Relaxed structures from a DFT study of HCl adsorbed on Mo(110) precovered with 10.7 O per nm²

They can include metastable forms and reference structures, such as a clean host or a free molecule. Learned potentials proposed many of the starting structures, and made any amorphous part.

A slab (ClHMo64O12), relaxed in rev-vdW-DF2 with the first 32 atoms held:
78
Lattice="10.9074 0 0 -3.6358 10.2836 0 0 0 22.5" pbc="T T F"
Mo 0 0 6
Mo 2.727 0 6
Mo 5.454 0 6
Mo 8.181 0 6
Mo -0.909 2.571 6
Mo 1.818 2.571 6
Mo 4.545 2.571 6
Mo 7.272 2.571 6
Mo -1.818 5.142 6
Mo 0.909 5.142 6
Mo 3.636 5.142 6
Mo 6.363 5.142 6
Mo -2.727 7.713 6
Mo 0 7.713 6
Mo 2.727 7.713 6
Mo 5.454 7.713 6
Mo 0.909 1.285 8.226
Mo 3.636 1.285 8.226
Mo 6.363 1.285 8.226
Mo 9.089 1.285 8.226
Mo 0 3.856 8.226
Mo 2.727 3.856 8.226
Mo 5.454 3.856 8.226
Mo 8.181 3.856 8.226
Mo -0.909 6.427 8.226
Mo 1.818 6.427 8.226
Mo 4.545 6.427 8.226
Mo 7.272 6.427 8.226
Mo -1.818 8.998 8.226
Mo 0.909 8.998 8.226
Mo 3.636 8.998 8.226
Mo 6.363 8.998 8.226
Mo -0.861 2.533 10.447
Mo 4.56 2.563 10.444
Mo -0.939 10.281 10.444
Mo 4.519 10.269 10.446
Mo 7.24 10.274 10.438
Mo 5.436 0.006 10.481
Mo 1.852 2.54 10.459
Mo 7.303 2.535 10.489
Mo -1.739 5.114 10.493
Mo 0.976 5.129 10.483
Mo 3.704 5.14 10.477
Mo 6.439 5.147 10.462
Mo -2.703 7.715 10.487
Mo 0.025 7.717 10.491
Mo 2.736 7.708 10.467
Mo 5.464 7.71 10.476
Mo 8.912 1.091 12.699
Mo 0.66 1.191 12.669
Mo 3.411 1.203 12.669
Mo 6.109 1.297 12.691
Mo 8.522 3.762 12.667
Mo 0.445 3.873 12.691
Mo 3.131 3.884 12.709
Mo 5.825 3.947 12.665
Mo -0.772 6.338 12.746
Mo 1.977 6.382 12.745
Mo 4.685 6.403 12.748
Mo 7.432 6.362 12.729
Mo -1.912 8.938 12.674
Mo 0.795 8.946 12.687
Mo 3.542 8.92 12.698
Mo 6.306 8.902 12.666
O -0.865 2.517 13.638
O 1.935 2.453 13.667
O 4.699 2.504 13.665
O 7.444 0.375 13.849
O 0.58 5.44 13.945
O 8.748 5.362 13.89
O 3.309 5.456 13.949
O -0.573 8.03 13.877
O 7.642 8.04 13.898
O 2.119 8.07 13.912
O 4.929 8.075 13.907
O 6.033 5.464 13.966
H 6.826 4.416 15.569
Cl 7.302 3.231 15.843

A slab (ClHMo64O12), relaxed in rev-vdW-DF2 with the first 32 atoms held:
78
Lattice="10.9074 0 0 -3.6358 10.2836 0 0 0 22.5" pbc="T T F"
Mo 0 0 6
Mo 2.727 0 6
Mo 5.454 0 6
Mo 8.181 0 6
Mo -0.909 2.571 6
Mo 1.818 2.571 6
Mo 4.545 2.571 6
Mo 7.272 2.571 6
Mo -1.818 5.142 6
Mo 0.909 5.142 6
Mo 3.636 5.142 6
Mo 6.363 5.142 6
Mo -2.727 7.713 6
Mo 0 7.713 6
Mo 2.727 7.713 6
Mo 5.454 7.713 6
Mo 0.909 1.285 8.226
Mo 3.636 1.285 8.226
Mo 6.363 1.285 8.226
Mo 9.089 1.285 8.226
Mo 0 3.856 8.226
Mo 2.727 3.856 8.226
Mo 5.454 3.856 8.226
Mo 8.181 3.856 8.226
Mo -0.909 6.427 8.226
Mo 1.818 6.427 8.226
Mo 4.545 6.427 8.226
Mo 7.272 6.427 8.226
Mo -1.818 8.998 8.226
Mo 0.909 8.998 8.226
Mo 3.636 8.998 8.226
Mo 6.363 8.998 8.226
Mo -0.885 2.549 10.445
Mo 4.568 2.548 10.446
Mo -0.888 10.264 10.439
Mo 4.564 10.263 10.434
Mo 1.851 2.541 10.47
Mo 7.304 2.542 10.473
Mo -1.79 5.113 10.501
Mo 0.94 5.121 10.473
Mo 3.673 5.114 10.503
Mo 6.394 5.115 10.484
Mo -2.704 7.697 10.474
Mo 0.013 7.707 10.486
Mo 2.749 7.696 10.473
Mo 5.469 7.704 10.487
Mo -3.623 10.27 10.47
Mo 1.83 10.272 10.473
Mo 0.967 1.236 12.566
Mo 6.423 1.234 12.562
Mo 3.707 1.244 12.729
Mo 9.166 1.238 12.718
Mo 0.2 3.805 12.728
Mo 2.865 3.814 12.659
Mo 5.644 3.788 12.749
Mo 8.332 3.808 12.677
Mo -0.799 6.371 12.732
Mo 1.914 6.366 12.734
Mo 4.654 6.368 12.739
Mo 7.368 6.361 12.731
Mo 0.913 8.907 12.661
Mo 6.369 8.905 12.658
Mo -1.843 8.966 12.742
Mo 3.614 8.96 12.734
O 7.694 0.38 13.848
O 2.237 0.384 13.856
O 4.201 2.839 13.868
O 9.725 2.815 13.855
O 0.527 5.407 13.919
O 3.223 5.397 13.886
O 5.97 5.427 13.95
O 8.688 5.404 13.886
O -0.486 8.04 13.89
O 2.215 8.042 13.904
O 4.966 8.038 13.888
O 7.667 8.037 13.905
H 6.532 4.359 15.509
Cl 6.947 3.127 15.682

A slab (ClHMo64O12), relaxed in rev-vdW-DF2 with the first 32 atoms held:
78
Lattice="10.9074 0 0 -3.6358 10.2836 0 0 0 22.5" pbc="T T F"
Mo 0 0 6
Mo 2.727 0 6
Mo 5.454 0 6
Mo 8.181 0 6
Mo -0.909 2.571 6
Mo 1.818 2.571 6
Mo 4.545 2.571 6
Mo 7.272 2.571 6
Mo -1.818 5.142 6
Mo 0.909 5.142 6
Mo 3.636 5.142 6
Mo 6.363 5.142 6
Mo -2.727 7.713 6
Mo 0 7.713 6
Mo 2.727 7.713 6
Mo 5.454 7.713 6
Mo 0.909 1.285 8.226
Mo 3.636 1.285 8.226
Mo 6.363 1.285 8.226
Mo 9.089 1.285 8.226
Mo 0 3.856 8.226
Mo 2.727 3.856 8.226
Mo 5.454 3.856 8.226
Mo 8.181 3.856 8.226
Mo -0.909 6.427 8.226
Mo 1.818 6.427 8.226
Mo 4.545 6.427 8.226
Mo 7.272 6.427 8.226
Mo -1.818 8.998 8.226
Mo 0.909 8.998 8.226
Mo 3.636 8.998 8.226
Mo 6.363 8.998 8.226
Mo 2.72 0.011 10.435
Mo 1.84 10.276 10.437
Mo 4.567 10.257 10.45
Mo -0.864 2.547 10.49
Mo 1.827 2.536 10.462
Mo 4.534 2.573 10.478
Mo 7.268 2.562 10.466
Mo -1.773 5.119 10.491
Mo 0.96 5.116 10.459
Mo 3.657 5.127 10.472
Mo 6.372 5.14 10.472
Mo -2.708 7.704 10.491
Mo 0.017 7.713 10.471
Mo 2.746 7.695 10.481
Mo 5.458 7.711 10.473
Mo 7.264 10.279 10.47
Mo 6.384 1.246 12.56
Mo 3.691 1.251 12.647
Mo 8.275 3.843 12.634
Mo 1.911 6.409 12.648
Mo -1.813 8.952 12.644
Mo 9.083 1.241 12.712
Mo 0.167 3.87 12.737
Mo 2.803 3.935 12.691
Mo -0.745 6.298 12.724
Mo 4.669 6.42 12.716
Mo 7.365 6.399 12.724
Mo 6.359 8.908 12.72
Mo 0.862 8.974 12.653
Mo 0.952 1.091 12.778
Mo 5.659 3.866 12.825
Mo 3.608 9.005 12.751
O 2.274 2.245 13.774
O 5.084 2.235 13.819
O 9.615 2.904 13.808
O -0.494 7.984 13.834
O 10.435 0.296 13.899
O 7.616 0.408 13.892
O 8.704 5.426 13.874
O 3.174 5.471 13.928
O 5.979 5.46 13.946
O 2.162 8.042 13.854
O 7.752 8.043 13.881
O 4.932 8.058 13.934
H 1.837 4.984 15.355
Cl 0.666 4.405 15.509

A slab (ClHMo64O12), relaxed in rev-vdW-DF2 with the first 32 atoms held:
78
Lattice="10.9074 0 0 -3.6358 10.2836 0 0 0 22.5" pbc="T T F"
Mo 0 0 6
Mo 2.727 0 6
Mo 5.454 0 6
Mo 8.181 0 6
Mo -0.909 2.571 6
Mo 1.818 2.571 6
Mo 4.545 2.571 6
Mo 7.272 2.571 6
Mo -1.818 5.142 6
Mo 0.909 5.142 6
Mo 3.636 5.142 6
Mo 6.363 5.142 6
Mo -2.727 7.713 6
Mo 0 7.713 6
Mo 2.727 7.713 6
Mo 5.454 7.713 6
Mo 0.909 1.285 8.226
Mo 3.636 1.285 8.226
Mo 6.363 1.285 8.226
Mo 9.089 1.285 8.226
Mo 0 3.856 8.226
Mo 2.727 3.856 8.226
Mo 5.454 3.856 8.226
Mo 8.181 3.856 8.226
Mo -0.909 6.427 8.226
Mo 1.818 6.427 8.226
Mo 4.545 6.427 8.226
Mo 7.272 6.427 8.226
Mo -1.818 8.998 8.226
Mo 0.909 8.998 8.226
Mo 3.636 8.998 8.226
Mo 6.363 8.998 8.226
Mo 4.551 2.566 10.431
Mo -0.916 10.269 10.431
Mo 7.251 10.266 10.44
Mo 5.454 0.011 10.474
Mo -0.875 2.543 10.487
Mo 1.851 2.527 10.456
Mo 7.284 2.559 10.492
Mo -1.752 5.115 10.488
Mo 0.972 5.099 10.5
Mo 3.678 5.132 10.474
Mo 6.419 5.142 10.458
Mo -2.704 7.697 10.467
Mo 0.033 7.711 10.483
Mo 2.748 7.707 10.471
Mo 5.453 7.712 10.459
Mo 4.54 10.277 10.463
Mo 6.247 1.306 12.646
Mo -1.826 8.876 12.645
Mo 0.837 1.032 12.666
Mo 3.471 1.196 12.655
Mo 9.03 1.238 12.7
Mo 0.327 3.728 12.736
Mo 3.081 3.883 12.681
Mo 8.39 3.857 12.687
Mo 5.787 3.959 12.705
Mo -0.734 6.309 12.705
Mo 1.953 6.354 12.749
Mo 4.685 6.425 12.726
Mo 7.396 6.414 12.718
Mo 0.839 8.931 12.664
Mo 6.359 8.898 12.704
Mo 3.575 8.98 12.745
O 4.777 2.448 13.665
O 1.918 2.467 13.672
O 10.342 0.241 13.878
O 7.518 0.41 13.861
O 0.577 5.379 13.916
O 3.304 5.454 13.928
O -0.515 8.007 13.88
O 2.167 8.044 13.888
O 7.712 8.034 13.909
O 4.929 8.065 13.927
O 6.019 5.505 13.956
O 8.688 5.533 14.062
Cl 9.569 2.907 14.624
H 8.611 5.624 15.034

A slab (Mo64O12), relaxed in rev-vdW-DF2 with the first 32 atoms held:
76
Lattice="10.9074 0 0 -3.6358 10.2836 0 0 0 22.5" pbc="T T F"
Mo 0 0 6
Mo 2.727 0 6
Mo 5.454 0 6
Mo 8.181 0 6
Mo -0.909 2.571 6
Mo 1.818 2.571 6
Mo 4.545 2.571 6
Mo 7.272 2.571 6
Mo -1.818 5.142 6
Mo 0.909 5.142 6
Mo 3.636 5.142 6
Mo 6.363 5.142 6
Mo -2.727 7.713 6
Mo 0 7.713 6
Mo 2.727 7.713 6
Mo 5.454 7.713 6
Mo 0.909 1.285 8.226
Mo 3.636 1.285 8.226
Mo 6.363 1.285 8.226
Mo 9.089 1.285 8.226
Mo 0 3.856 8.226
Mo 2.727 3.856 8.226
Mo 5.454 3.856 8.226
Mo 8.181 3.856 8.226
Mo -0.909 6.427 8.226
Mo 1.818 6.427 8.226
Mo 4.545 6.427 8.226
Mo 7.272 6.427 8.226
Mo -1.818 8.998 8.226
Mo 0.909 8.998 8.226
Mo 3.636 8.998 8.226
Mo 6.363 8.998 8.226
Mo -0.882 2.547 10.446
Mo 4.571 2.547 10.446
Mo -0.888 10.264 10.438
Mo 4.565 10.264 10.438
Mo 1.852 2.541 10.471
Mo 7.306 2.541 10.471
Mo -1.786 5.115 10.498
Mo 0.941 5.118 10.477
Mo 3.667 5.115 10.498
Mo 6.395 5.117 10.477
Mo -2.705 7.696 10.475
Mo 0.014 7.705 10.487
Mo 2.748 7.696 10.475
Mo 5.468 7.705 10.487
Mo -3.623 10.27 10.472
Mo 1.831 10.27 10.472
Mo 0.972 1.239 12.569
Mo 6.426 1.239 12.569
Mo 3.711 1.242 12.728
Mo 9.164 1.241 12.727
Mo 0.196 3.8 12.731
Mo 2.875 3.81 12.664
Mo 5.65 3.799 12.731
Mo 8.33 3.81 12.665
Mo -0.803 6.365 12.732
Mo 1.911 6.363 12.736
Mo 4.651 6.365 12.731
Mo 7.365 6.362 12.735
Mo 0.914 8.906 12.66
Mo 6.367 8.905 12.659
Mo -1.84 8.966 12.738
Mo 3.614 8.965 12.738
O 2.24 0.382 13.854
O 7.694 0.382 13.855
O 4.242 2.83 13.862
O 9.697 2.828 13.861
O 0.526 5.402 13.92
O 3.224 5.394 13.883
O 5.98 5.402 13.919
O 8.677 5.393 13.883
O -0.486 8.036 13.886
O 2.216 8.039 13.902
O 4.968 8.036 13.886
O 7.67 8.038 13.901
